Relaxed structures from a DFT study of Cl on O's site in amorphous In-Ga-Zn oxide (In:Ga:Zn = 1:2:1)

They can include metastable forms and reference structures, such as a clean host or a free molecule. Learned potentials proposed many of the starting structures, and made any amorphous part.

A periodic cell (ClGa36In18O98Zn18, charge +1), relaxed in r2SCAN:
171
Lattice="12.8074 0 0 0 12.8074 0 0 0 12.8074" pbc="T T T"
Ga 12.568 8.329 0.089
O 10.042 0.091 0.227
O 4.159 8.565 0.242
Ga 1.667 5.548 0.304
O 8.461 2.703 0.368
Zn 5.955 9.579 0.417
O 11.457 9.824 0.461
Ga 8.243 12.25 0.549
O 5.684 11.534 0.601
O 7.019 6.558 0.721
O 8.467 10.4 0.706
O 2.553 1.864 0.793
Ga 11.295 5.423 0.828
O 0.35 12.498 0.774
In 4.802 6.466 0.874
O 5.522 1.709 1.196
O 11.421 7.262 1.176
O 1.117 9.162 1.334
Zn 11.67 0.917 1.532
O 0.222 5.06 1.459
Ga 1.964 0.341 1.617
In 4.044 3.128 1.632
O 2.774 6.351 1.603
O 9.777 4.959 1.812
Ga 9.173 3.19 1.984
O 5.277 4.757 2.049
In 12.499 10.707 2.006
Zn 8.288 6.258 2.058
O 7.808 0.087 2.183
O 6.526 8.98 2.175
Ga 8.244 9.525 2.357
In 5.653 12.654 2.456
O 3.431 12.566 2.608
O 10.602 2.233 2.653
In 2.385 8.037 2.687
O 9.113 7.918 2.76
O 0.719 1.152 2.931
Ga 10.938 7.793 2.867
O 11.23 12.271 2.866
O 7.9 2.985 3.265
Zn 0.438 5.551 3.326
Zn 9.35 12.567 3.332
O 3.343 9.718 3.365
O 3.19 2.861 3.526
O 11.591 9.383 3.474
O 4.593 7.12 3.582
O 0.952 11.4 3.635
Ga 5.591 5.479 3.674
O 8.986 10.579 3.737
Ga 1.435 2.528 3.94
O 7.43 5.766 3.865
In 5.29 9.096 3.881
Ga 2.766 11.39 3.89
O 6.164 11.051 3.998
O 0.144 3.809 4.109
O 11.681 6.586 4.062
Ga 11.335 2.918 4.189
Ga 12.525 12.708 4.169
O 5.739 1.049 4.254
O 1.663 6.804 4.365
Ga 7.422 1.698 4.523
Zn 8.293 4.222 4.726
Ga 10.694 10.057 4.943
O 8.851 0.626 5.018
O 10.198 4.13 5.048
O 11.856 1.388 5.114
O 4.711 4.828 5.138
Zn 3.421 6.276 5.072
In 3.999 1.773 5.203
Zn 7.945 7.041 5.202
O 6.953 8.664 5.235
Ga 7.737 10.417 5.154
O 3.576 12.318 5.321
Ga 10.857 5.765 5.512
O 1.857 1.854 5.605
O 11.642 11.553 5.586
Zn 5.264 11.539 5.7
O 7.172 3.063 5.858
O 1.496 9.421 5.931
In 0.455 7.574 6.036
O 9.611 6.96 6.113
O 4.564 9.582 6.079
O 9.274 9.851 6.14
O 11.669 8.963 6.346
In 10.477 0.578 6.508
O 6.956 11.378 6.525
O 12.296 5.767 6.633
Ga 0.115 10.519 6.744
O 1.205 12.034 6.745
O 3.889 7.163 6.801
O 6.851 6.189 6.876
Ga 2.978 8.878 6.94
Ga 0.91 1.036 6.956
O 4.49 2.558 7.048
In 5.66 4.341 6.97
In 5.94 8.153 7.096
Zn 3.041 11.81 7.141
Ga 9.835 8.475 7.234
O 9.666 2.281 7.63
Zn 7.729 2.411 7.581
O 12.117 1.016 7.827
O 1.885 4.795 7.856
O 1.629 7.593 7.947
Ga 7.785 11.993 7.978
O 9.592 12.151 7.972
Zn 3.011 3.259 8.134
Ga 0.116 4.982 8.153
O 7.997 8.091 8.243
Ga 3.06 6.234 8.266
O 3.056 10.164 8.288
O 4.607 12.283 8.26
O 1.933 1.614 8.391
Ga 7.972 6.085 8.42
O 7.289 4.102 8.508
O 4.477 4.994 8.607
O 9.777 5.656 8.694
O 0.097 10.212 8.651
O 7.429 0.874 8.752
Zn 10.13 3.744 8.779
O 5.288 8.818 8.931
O 10.398 8.722 8.957
Zn 9.495 0.982 9.119
Ga 4.981 10.652 9.117
O 12.108 3.595 9.252
O 6.985 11.079 9.431
In 3.514 0.813 9.52
Zn 12.687 1.537 9.545
Ga 1.734 10.501 9.532
O 12.509 6.099 9.593
Ga 11.543 9.92 9.931
In 8.086 9.333 10.009
O 3.097 6.701 10.095
O 3.442 2.887 10.184
In 10.518 6.95 10.245
In 1.138 7.51 10.224
O 2.128 12.142 10.158
Zn 6.598 0.147 10.35
O 7.626 5.885 10.334
Ga 7.562 4.016 10.364
O 9.107 3.04 10.451
O 10.595 0.862 10.625
Ga 12.28 4.618 10.839
In 4.436 4.68 10.751
O 9.875 10.601 10.784
In 4.442 8.27 10.864
O 2.029 9.292 10.886
O 4.515 10.49 10.893
O 12.019 8.429 10.993
O 4.866 0.499 11.098
O 12.4 11.381 11.051
O 0.749 1.323 11.21
O 6.212 3.388 11.425
O 9.046 7.91 11.445
O 6.598 8.752 11.475
Ga 10.784 12.065 11.545
O 1.073 4.477 11.601
O 5.277 6.385 11.603
Ga 1.067 12.365 11.732
In 2.127 2.734 11.805
O 10.976 5.473 11.785
Ga 7.241 7 11.783
O 7.671 0.608 11.937
Ga 9.538 1.849 11.877
Ga 4.38 11.866 12.137
O 1.009 7.079 12.3
Zn 9.788 9.366 12.502
Ga 6.706 2.131 12.724
O 3.367 4.408 12.726
Cl 11.543 2.793 12.757
Zn 2.521 9.676 12.799
O 2.631 11.722 12.8

A periodic cell (ClGa36In18O98Zn18, charge +1), relaxed in HSE06:
171
Lattice="12.8074 0 0 0 12.8074 0 0 0 12.8074" pbc="T T T"
Ga 12.574 8.329 0.09
O 10.048 0.084 0.219
O 4.157 8.542 0.216
Ga 1.662 5.557 0.312
O 8.466 2.685 0.369
Zn 5.929 9.569 0.427
O 11.469 9.818 0.468
O 5.646 11.521 0.612
Ga 8.264 12.254 0.552
O 6.998 6.544 0.714
O 8.473 10.406 0.704
O 2.561 1.868 0.803
Ga 11.294 5.431 0.821
In 4.785 6.434 0.844
O 0.356 12.499 0.781
O 5.527 1.716 1.198
O 11.43 7.263 1.173
O 1.123 9.155 1.343
Zn 11.667 0.913 1.525
O 0.217 5.07 1.459
Ga 1.964 0.344 1.619
In 4.053 3.122 1.643
O 2.775 6.37 1.594
O 9.765 4.963 1.781
Ga 9.186 3.194 1.974
In 12.501 10.705 2.005
O 5.25 4.769 2.066
Zn 8.275 6.267 2.057
O 7.8 0.068 2.18
O 6.526 8.984 2.179
Ga 8.241 9.534 2.35
In 5.652 12.649 2.449
O 10.626 2.257 2.637
O 3.43 12.551 2.597
O 9.117 7.929 2.718
In 2.385 8.039 2.692
O 0.731 1.146 2.939
Ga 10.934 7.801 2.853
O 11.229 12.268 2.861
O 7.919 2.978 3.258
Zn 0.427 5.549 3.336
Zn 9.34 12.553 3.345
O 3.344 9.707 3.378
O 3.202 2.842 3.531
O 11.575 9.389 3.467
O 4.59 7.131 3.606
O 0.953 11.399 3.628
Ga 5.587 5.497 3.681
O 8.971 10.572 3.742
Ga 1.448 2.516 3.946
O 7.427 5.769 3.877
In 5.292 9.095 3.877
Ga 2.767 11.384 3.88
O 11.662 6.586 4.046
O 6.159 11.037 3.994
O 0.162 3.799 4.106
O 5.743 1.047 4.244
Ga 11.348 2.92 4.181
Ga 12.521 12.703 4.158
O 1.658 6.822 4.367
Ga 7.421 1.703 4.518
Zn 8.303 4.212 4.714
Ga 10.706 10.052 4.95
O 8.86 0.649 5.013
O 10.214 4.139 5.032
O 11.852 1.383 5.098
Zn 3.425 6.299 5.087
In 4.007 1.759 5.201
O 4.723 4.856 5.154
Zn 7.921 7.027 5.243
Ga 7.738 10.397 5.16
O 6.937 8.658 5.251
O 3.58 12.308 5.314
Ga 10.861 5.774 5.505
O 1.87 1.839 5.604
O 11.65 11.55 5.584
Zn 5.27 11.518 5.691
O 7.172 3.066 5.854
O 1.498 9.426 5.949
In 0.463 7.585 6.045
O 9.608 6.947 6.126
O 4.556 9.58 6.1
O 9.281 9.825 6.129
O 11.678 8.959 6.336
In 10.484 0.603 6.502
O 6.969 11.383 6.513
O 12.3 5.782 6.626
Ga 0.114 10.524 6.745
O 3.889 7.167 6.828
O 1.208 12.033 6.768
O 6.836 6.203 6.91
Ga 0.922 1.032 6.952
O 4.486 2.577 7.024
In 5.657 4.347 6.976
Ga 2.97 8.874 6.962
In 5.926 8.16 7.105
Zn 3.046 11.782 7.13
Ga 9.842 8.466 7.236
O 9.672 2.293 7.632
Zn 7.739 2.421 7.58
O 12.127 1.048 7.81
O 1.889 4.804 7.865
O 1.621 7.589 7.935
O 9.588 12.166 7.935
Ga 7.785 11.993 7.972
Zn 3.022 3.264 8.144
Ga 0.125 5.012 8.15
Ga 3.061 6.235 8.281
O 8.004 8.095 8.26
O 3.046 10.154 8.309
O 4.588 12.275 8.271
O 1.936 1.621 8.394
Ga 7.973 6.098 8.44
O 7.279 4.105 8.508
O 4.462 4.971 8.629
O 0.082 10.226 8.648
O 7.431 0.869 8.744
O 9.77 5.66 8.722
Zn 10.142 3.747 8.799
O 10.421 8.704 8.947
O 5.301 8.828 8.933
Zn 9.499 0.976 9.098
Ga 4.966 10.652 9.127
O 12.126 3.626 9.249
O 6.992 11.073 9.425
In 3.5 0.8 9.53
Zn 12.754 1.576 9.516
Ga 1.711 10.515 9.531
O 12.528 6.117 9.596
Ga 11.541 9.912 9.933
In 8.071 9.328 10.013
O 3.098 6.76 10.08
O 3.438 2.865 10.209
In 10.522 6.957 10.25
In 1.141 7.53 10.23
O 2.11 12.152 10.153
Zn 6.604 0.141 10.347
O 7.612 5.879 10.339
Ga 7.565 4.014 10.358
O 9.106 3.051 10.455
O 10.557 0.856 10.623
In 4.46 4.634 10.764
Ga 12.305 4.641 10.836
O 9.874 10.593 10.771
In 4.471 8.254 10.859
O 1.953 9.324 10.897
O 4.499 10.468 10.897
O 12.006 8.426 11
O 4.861 0.468 11.08
O 12.389 11.389 11.051
O 0.76 1.33 11.212
O 6.225 3.371 11.42
O 9.04 7.913 11.434
O 6.596 8.735 11.474
Ga 10.772 12.067 11.525
O 1.08 4.47 11.622
O 5.266 6.356 11.59
Ga 1.056 12.368 11.734
In 2.127 2.734 11.827
O 10.993 5.479 11.777
Ga 7.245 6.993 11.786
O 7.66 0.597 11.947
Ga 9.542 1.858 11.871
Ga 4.366 11.854 12.133
O 1.006 7.078 12.293
Zn 9.796 9.374 12.495
Ga 6.715 2.119 12.729
Cl 11.534 2.795 12.739
O 3.379 4.405 12.735
Zn 2.518 9.666 12.784
O 2.62 11.722 12.785

A periodic cell (ClGa36In18O98Zn18, charge -1), relaxed in r2SCAN:
171
Lattice="12.8074 0 0 0 12.8074 0 0 0 12.8074" pbc="T T T"
Ga 12.568 8.341 0.003
Cl 11.489 2.59 0.137
O 2.673 11.69 0.148
Ga 1.61 5.528 0.232
O 4.129 8.517 0.24
O 9.769 12.677 0.196
Zn 5.969 9.496 0.379
O 11.434 9.834 0.417
O 8.413 2.571 0.482
Ga 7.915 12.096 0.504
O 5.808 11.529 0.647
Ga 11.294 5.394 0.704
O 7.004 6.598 0.717
O 8.35 10.25 0.651
O 2.496 1.857 0.824
In 4.802 6.412 0.825
O 0.37 12.526 0.818
O 11.354 7.268 1.006
O 5.499 1.687 1.293
O 1.104 9.177 1.254
O 0.196 5.089 1.419
O 2.762 6.297 1.537
Ga 2.043 0.276 1.65
In 4.022 3.12 1.609
O 9.769 4.933 1.706
Zn 11.908 1.081 1.858
Ga 9.207 3.168 2.027
O 5.289 4.736 2.022
Zn 8.293 6.22 2.025
In 12.482 10.757 1.986
O 6.442 9.011 2.219
O 7.781 12.801 2.195
Ga 8.173 9.505 2.36
In 2.466 8.056 2.543
In 5.668 12.648 2.583
Ga 10.915 7.808 2.716
O 9.092 7.922 2.671
O 3.471 12.55 2.723
O 10.591 2.263 2.872
O 11.316 12.336 2.969
O 0.792 1.129 3.063
O 7.928 3.025 3.322
Zn 0.45 5.605 3.271
Zn 9.4 12.649 3.267
O 11.525 9.399 3.382
O 3.344 9.694 3.426
O 3.194 2.893 3.507
O 4.607 7.117 3.523
Ga 5.623 5.486 3.64
O 0.971 11.346 3.593
O 8.92 10.588 3.726
O 7.459 5.799 3.844
O 11.623 6.558 3.843
Ga 1.443 2.614 3.973
In 5.28 9.085 3.975
Ga 2.759 11.354 3.993
O 0.121 3.866 4.07
O 6.103 11.059 4.095
O 5.764 1.1 4.318
O 1.706 6.892 4.274
Ga 11.336 2.968 4.4
Ga 12.674 12.663 4.432
Ga 7.464 1.72 4.579
Zn 8.329 4.279 4.773
Ga 10.569 10.129 4.782
O 8.899 0.636 5.008
Zn 3.453 6.316 5.046
O 4.735 4.845 5.099
In 3.989 1.829 5.193
O 10.229 4.245 5.176
Zn 7.969 7.048 5.243
Ga 7.692 10.462 5.203
O 11.916 1.454 5.326
O 6.96 8.671 5.309
Ga 10.978 5.893 5.433
O 3.547 12.376 5.419
O 11.419 11.57 5.563
O 1.852 2.138 5.695
O 7.234 3.087 5.894
Zn 5.212 11.562 5.856
O 9.706 7.054 6.044
In 0.703 7.806 5.976
O 1.621 9.664 5.994
O 9.277 9.839 6.125
O 11.79 9.066 6.231
O 4.66 9.645 6.162
O 0.841 12.36 6.205
O 12.451 6.123 6.482
O 6.994 11.559 6.512
In 10.439 0.478 6.626
O 3.977 7.228 6.73
Ga 0.076 10.69 6.676
O 6.985 6.094 6.788
In 5.699 4.358 6.937
Ga 0.498 1.612 6.964
O 4.557 2.6 7.014
Ga 10.157 8.53 7.072
Ga 3.119 9.112 7.114
Zn 2.572 12.367 7.112
In 5.968 8.088 7.205
O 12.482 3.389 7.408
O 9.687 2.23 7.647
Zn 7.777 2.429 7.616
O 2.188 4.884 7.606
Ga 0.379 5.01 7.752
Zn 2.958 3.124 7.965
O 1.809 7.764 7.967
O 12.074 0.802 8.091
O 2.143 1.259 8.067
O 2.926 10.692 8.144
Ga 7.739 11.981 8.094
O 9.54 12.141 8.134
Ga 3.247 6.298 8.228
Zn 10.707 3.674 8.375
Ga 8.001 5.92 8.452
O 7.679 7.848 8.496
O 7.282 4.058 8.574
O 4.741 5.196 8.62
O 9.846 5.506 8.594
O 0.042 10.318 8.584
O 7.408 0.898 8.79
O 4.783 8.893 8.824
O 4.872 12.491 8.762
O 10.338 8.631 8.87
Zn 9.428 1.07 9.262
Ga 5.013 10.729 9.26
O 6.984 10.821 9.328
O 12.633 5.799 9.384
Ga 1.693 10.486 9.502
In 3.311 0.776 9.718
Zn 12.207 1.656 9.824
Ga 11.515 9.862 9.868
O 3.282 2.939 10.031
In 8.163 9.23 10.006
O 3.089 6.566 10.099
Zn 6.227 0.514 10.233
In 10.537 6.761 10.181
In 1.124 7.336 10.157
Ga 7.636 3.862 10.415
O 2.133 11.998 10.37
O 7.836 5.705 10.455
O 9.004 2.698 10.56
Ga 12.191 4.215 10.613
O 10.613 0.707 10.737
In 4.442 4.632 10.668
O 2.095 9.183 10.745
O 9.892 10.456 10.758
In 4.401 8.216 10.853
O 12.043 8.329 10.855
O 4.574 10.498 11.047
O 0.841 1.286 11.111
O 12.392 11.281 11.119
O 4.645 0.684 11.374
O 6.173 3.308 11.416
O 9.095 7.808 11.421
O 6.577 8.651 11.412
O 0.943 4.433 11.611
O 5.3 6.324 11.561
Ga 10.736 11.886 11.643
O 11.069 5.343 11.671
Ga 7.256 6.907 11.744
In 2.086 2.759 11.816
Ga 0.989 12.362 11.795
O 7.458 0.552 11.91
Ga 9.417 1.582 12.018
O 1.046 7.109 12.256
Ga 4.406 11.901 12.258
Zn 9.754 9.234 12.543
O 3.365 4.359 12.665
Zn 2.509 9.681 12.682
Ga 6.646 2.082 12.77

A periodic cell (ClGa36In18O98Zn18, charge -1), relaxed in HSE06:
171
Lattice="12.8074 0 0 0 12.8074 0 0 0 12.8074" pbc="T T T"
Ga 12.577 8.335 0.009
Cl 11.477 2.588 0.123
O 2.667 11.688 0.134
Ga 1.607 5.535 0.237
O 4.139 8.505 0.213
O 9.761 12.679 0.164
Zn 5.954 9.499 0.38
O 11.452 9.818 0.428
O 8.415 2.563 0.482
Ga 7.916 12.102 0.499
Ga 11.296 5.401 0.704
O 6.984 6.585 0.712
O 8.355 10.261 0.65
O 5.796 11.535 0.653
O 2.505 1.861 0.828
In 4.786 6.395 0.801
O 0.38 12.518 0.828
O 11.37 7.266 1.014
O 5.504 1.7 1.292
O 1.115 9.165 1.265
O 0.195 5.097 1.42
O 2.763 6.325 1.525
Ga 2.044 0.282 1.648
In 4.028 3.117 1.617
O 9.763 4.935 1.687
Zn 11.916 1.076 1.862
Ga 9.219 3.17 2.016
O 5.257 4.754 2.035
Zn 8.284 6.229 2.022
In 12.486 10.753 1.989
O 6.445 9.021 2.22
O 7.778 12.789 2.192
Ga 8.173 9.514 2.353
O 9.097 7.934 2.633
In 2.458 8.054 2.567
In 5.673 12.65 2.581
Ga 10.914 7.815 2.71
O 3.475 12.537 2.702
O 10.611 2.28 2.857
O 11.317 12.33 2.969
O 0.799 1.124 3.062
O 7.947 3.018 3.315
Zn 0.439 5.6 3.281
Zn 9.394 12.64 3.282
O 11.512 9.406 3.38
O 3.346 9.69 3.427
O 3.203 2.87 3.51
O 4.604 7.132 3.548
Ga 5.617 5.505 3.643
O 0.974 11.347 3.585
O 8.908 10.582 3.732
O 11.615 6.566 3.84
O 7.455 5.804 3.852
Ga 1.453 2.599 3.975
In 5.282 9.089 3.967
Ga 2.762 11.355 3.976
O 0.138 3.854 4.064
O 6.099 11.054 4.097
O 5.767 1.104 4.305
O 1.705 6.9 4.284
Ga 11.348 2.968 4.39
Ga 12.672 12.654 4.435
Ga 7.463 1.727 4.574
Zn 8.336 4.272 4.757
Ga 10.566 10.134 4.781
O 8.898 0.649 5.011
O 4.746 4.864 5.107
Zn 3.464 6.336 5.068
In 3.996 1.819 5.19
O 10.241 4.252 5.151
Ga 7.687 10.446 5.208
O 11.916 1.454 5.317
Zn 7.951 7.04 5.275
O 6.944 8.667 5.319
Ga 10.978 5.897 5.428
O 3.549 12.374 5.407
O 11.411 11.569 5.566
O 1.857 2.115 5.689
O 7.237 3.093 5.888
Zn 5.204 11.533 5.856
In 0.7 7.801 5.988
O 1.607 9.648 5.994
O 9.703 7.043 6.053
O 9.278 9.817 6.113
O 11.791 9.06 6.229
O 4.645 9.626 6.165
O 0.829 12.344 6.196
O 12.452 6.121 6.476
O 6.989 11.53 6.521
In 10.45 0.493 6.625
Ga 0.073 10.681 6.675
O 6.968 6.103 6.816
O 3.987 7.223 6.764
In 5.7 4.362 6.935
Ga 0.505 1.634 6.965
O 4.561 2.611 6.988
Ga 10.165 8.524 7.068
Ga 3.103 9.116 7.119
Zn 2.556 12.371 7.093
In 5.956 8.099 7.214
O 12.491 3.399 7.407
O 9.695 2.239 7.648
Zn 7.788 2.444 7.614
O 2.185 4.885 7.614
Ga 0.382 5.017 7.756
Zn 2.988 3.133 7.988
O 1.806 7.766 7.958
O 12.083 0.817 8.076
O 2.156 1.264 8.067
O 2.899 10.694 8.131
Ga 7.738 11.985 8.088
O 9.534 12.16 8.109
Ga 3.247 6.287 8.237
Zn 10.717 3.675 8.395
Ga 7.997 5.931 8.469
O 7.661 7.855 8.505
O 7.282 4.066 8.575
O 4.707 5.136 8.63
O 9.839 5.522 8.623
O 0.03 10.325 8.586
O 7.399 0.897 8.777
O 4.798 8.91 8.838
O 4.873 12.474 8.778
O 10.341 8.626 8.863
Zn 9.415 1.075 9.25
Ga 5.047 10.727 9.289
O 7.01 10.827 9.34
O 12.654 5.812 9.386
Ga 1.686 10.494 9.497
In 3.311 0.76 9.716
Zn 12.222 1.635 9.828
Ga 11.516 9.851 9.868
In 8.161 9.219 10.008
O 3.285 2.92 10.056
O 3.097 6.595 10.09
Zn 6.23 0.513 10.234
In 10.543 6.771 10.189
In 1.133 7.348 10.157
Ga 7.63 3.865 10.412
O 2.118 12.007 10.361
O 7.816 5.704 10.46
O 8.986 2.693 10.562
Ga 12.204 4.234 10.619
O 10.605 0.716 10.719
In 4.447 4.609 10.68
O 2.075 9.194 10.741
O 9.898 10.451 10.749
In 4.413 8.21 10.849
O 12.044 8.325 10.853
O 0.842 1.284 11.136
O 4.581 10.495 11.062
O 12.385 11.288 11.126
O 4.636 0.674 11.366
O 6.175 3.307 11.416
O 9.095 7.813 11.413
O 6.579 8.641 11.407
O 0.951 4.425 11.626
O 5.288 6.311 11.552
Ga 10.727 11.899 11.609
O 11.082 5.359 11.673
Ga 7.248 6.904 11.747
In 2.087 2.756 11.826
Ga 0.991 12.357 11.802
O 7.443 0.553 11.915
Ga 9.419 1.588 12.014
O 1.046 7.107 12.247
Ga 4.401 11.904 12.262
Zn 9.763 9.249 12.537
O 3.369 4.358 12.674
Zn 2.515 9.67 12.68
Ga 6.651 2.084 12.771
